Relaxed structures: P-6m2 TaN(10-10) on Pm-3m RuAl(110)

3 cells of TaN(10-10) on 2 of RuAl(110), with [1-210] along [001]; the film is strained by +1.6% and −2.5% in the plane and +0.1% along its normal. The learned potential PET-MAD placed the film on the substrate, for up to three pairs of terminations. DFT then relaxed up to 6 Å on each side of the interface, with the rest of the substrate held and the rest of the film rigid, and the same atoms of each slab alone.

The interface (12 Al, 15 N, 12 Ru and 15 Ta atoms), relaxed in r2SCAN+rVV10:
54
Lattice="2.9786 0 0 0 8.4249 0 0 0 38.4" pbc="T T F"
Ru 0.003 2.103 7.55
Al 1.492 4.21 7.584
Ru 0.003 6.316 7.55
Al 1.492 8.422 7.584
Al 1.491 2.102 9.622
Al 1.491 6.315 9.622
Ru 0.002 4.208 9.656
Ru 0.002 8.421 9.656
Ru 0.001 2.105 11.725
Al 1.491 4.211 11.741
Ru 0.001 6.317 11.725
Al 1.491 8.423 11.741
Al 1.49 2.1 13.813
Al 1.49 6.32 13.813
Ru 0.001 8.422 13.842
Ru 0.001 4.21 13.862
Ru 0 2.105 15.912
Ru 0 6.314 15.912
Al 1.489 4.209 16.014
Al 1.49 8.422 15.975
Al 1.489 2.13 17.863
Al 1.489 6.288 17.863
Ru 2.976 4.209 18.243
Ru 0 8.422 18.176
N 2.971 2.835 19.983
N 2.971 5.582 19.983
N 2.972 8.421 20.169
Ta 1.482 1.395 20.714
Ta 1.482 4.209 20.72
Ta 1.482 7.022 20.714
N 1.482 2.808 22.42
N 1.482 5.609 22.42
N 1.482 8.421 22.45
Ta 2.971 1.403 23.277
Ta 2.971 4.209 23.282
Ta 2.971 7.014 23.277
N 2.972 2.804 24.979
N 2.972 5.613 24.979
N 2.972 8.421 24.979
Ta 1.48 1.401 25.823
Ta 1.48 4.209 25.823
Ta 1.48 7.017 25.823
N 1.479 2.803 27.51
N 1.479 5.612 27.51
N 1.479 8.42 27.51
Ta 2.97 1.4 28.357
Ta 2.97 4.208 28.357
Ta 2.97 7.016 28.357
N 2.97 2.803 30.048
N 2.97 5.611 30.048
N 2.97 8.419 30.048
Ta 1.48 1.401 30.884
Ta 1.48 4.209 30.884
Ta 1.48 7.017 30.884

The strained slab of P-6m2 TaN(10-10) alone (15 N and 15 Ta atoms), relaxed in r2SCAN+rVV10:
30
Lattice="2.9786 0 0 0 8.4249 0 0 0 24" pbc="T T F"
N 2.968 2.801 6.603
N 2.968 5.609 6.603
N 2.968 8.418 6.603
Ta 1.479 1.398 7.204
Ta 1.479 4.206 7.204
Ta 1.479 7.014 7.204
N 1.479 2.801 8.957
N 1.479 5.61 8.957
N 1.479 8.418 8.957
Ta 2.968 1.397 9.798
Ta 2.968 4.206 9.798
Ta 2.968 7.014 9.798
N 2.969 2.801 11.502
N 2.969 5.61 11.502
N 2.969 8.418 11.502
Ta 1.477 1.398 12.346
Ta 1.477 4.206 12.346
Ta 1.477 7.014 12.346
N 1.476 2.8 14.033
N 1.476 5.609 14.033
N 1.476 8.417 14.033
Ta 2.966 1.397 14.88
Ta 2.966 4.205 14.88
Ta 2.966 7.013 14.88
N 2.967 2.8 16.572
N 2.967 5.608 16.572
N 2.967 8.416 16.572
Ta 1.477 1.398 17.407
Ta 1.477 4.206 17.407
Ta 1.477 7.014 17.407
